Relaxed structures from a DFT study of Ga on Ti's site in Ti (P63/mmc)

They can include metastable forms and reference structures, such as a clean host or a free molecule. Learned potentials proposed many of the starting structures, and made any amorphous part.

A periodic cell (GaTi95), relaxed in PBEsol:
96
Lattice="11.6032 0 0 -5.8016 10.0487 0 0 0 13.7671" pbc="T T T"
Ga 0.004 1.676 1.142
Ti 2.869 1.708 1.143
Ti 5.807 1.681 1.142
Ti 8.746 1.709 1.142
Ti -1.457 4.14 1.142
Ti 1.464 4.137 1.142
Ti 4.36 4.192 1.142
Ti 7.252 4.191 1.142
Ti -2.902 6.7 1.143
Ti 0.005 6.685 1.142
Ti 2.906 6.697 1.142
Ti 5.805 6.695 1.141
Ti -4.396 9.23 1.141
Ti -1.459 9.218 1.142
Ti 1.464 9.22 1.142
Ti 4.4 9.228 1.143
Ti 4.343 0.838 3.428
Ti 7.271 0.839 3.428
Ti 1.424 0.856 3.422
Ti 10.186 0.855 3.423
Ti 0.002 3.317 3.422
Ti 5.805 3.359 3.441
Ti 1.447 5.848 3.428
Ti -1.442 5.851 3.427
Ti 4.362 5.86 3.441
Ti 7.248 5.858 3.441
Ti -2.907 8.389 3.428
Ti 0.003 8.373 3.426
Ti 2.91 8.386 3.428
Ti 2.937 3.37 3.459
Ti 8.673 3.368 3.459
Ti 5.807 8.337 3.459
Ti 0.003 1.676 5.705
Ti 2.901 1.671 5.722
Ti 5.806 1.675 5.72
Ti 8.712 1.671 5.724
Ti -1.44 4.188 5.723
Ti 1.448 4.185 5.724
Ti 4.357 4.19 5.741
Ti 7.254 4.19 5.742
Ti -2.897 6.702 5.718
Ti 0.004 6.697 5.726
Ti 2.901 6.701 5.719
Ti 5.806 6.698 5.741
Ti -4.347 9.221 5.724
Ti -1.449 9.213 5.727
Ti 1.455 9.214 5.726
Ti 4.352 9.218 5.723
Ti 1.459 0.839 8.026
Ti 4.359 0.841 8.026
Ti 7.252 0.841 8.026
Ti 10.154 0.835 8.026
Ti 2.894 3.343 8.026
Ti 5.805 3.343 8.025
Ti 8.718 3.344 8.026
Ti 0.002 3.356 8.025
Ti -1.452 5.866 8.025
Ti 1.457 5.864 8.025
Ti 4.347 5.868 8.025
Ti 7.262 5.867 8.026
Ti -2.899 8.372 8.026
Ti 0.004 8.374 8.025
Ti 2.904 8.371 8.026
Ti 5.805 8.389 8.026
Ti 0.003 1.676 10.345
Ti 2.901 1.67 10.329
Ti 5.806 1.675 10.333
Ti 8.712 1.67 10.328
Ti -1.441 4.188 10.328
Ti 1.448 4.184 10.328
Ti 4.358 4.19 10.31
Ti 7.253 4.189 10.31
Ti -2.897 6.702 10.332
Ti 0.004 6.697 10.325
Ti 2.902 6.701 10.332
Ti 5.805 6.698 10.31
Ti -4.347 9.221 10.328
Ti -1.448 9.213 10.326
Ti 1.455 9.214 10.325
Ti 4.351 9.218 10.328
Ti 4.342 0.839 12.624
Ti 7.271 0.839 12.624
Ti 1.426 0.859 12.63
Ti 10.188 0.854 12.63
Ti 0.001 3.318 12.629
Ti 2.939 3.37 12.594
Ti 5.805 3.36 12.61
Ti 8.673 3.369 12.592
Ti 1.447 5.849 12.623
Ti -1.442 5.852 12.624
Ti 4.362 5.86 12.61
Ti 7.249 5.859 12.61
Ti 5.805 8.338 12.593
Ti -2.906 8.388 12.623
Ti 0.004 8.374 12.625
Ti 2.911 8.387 12.624
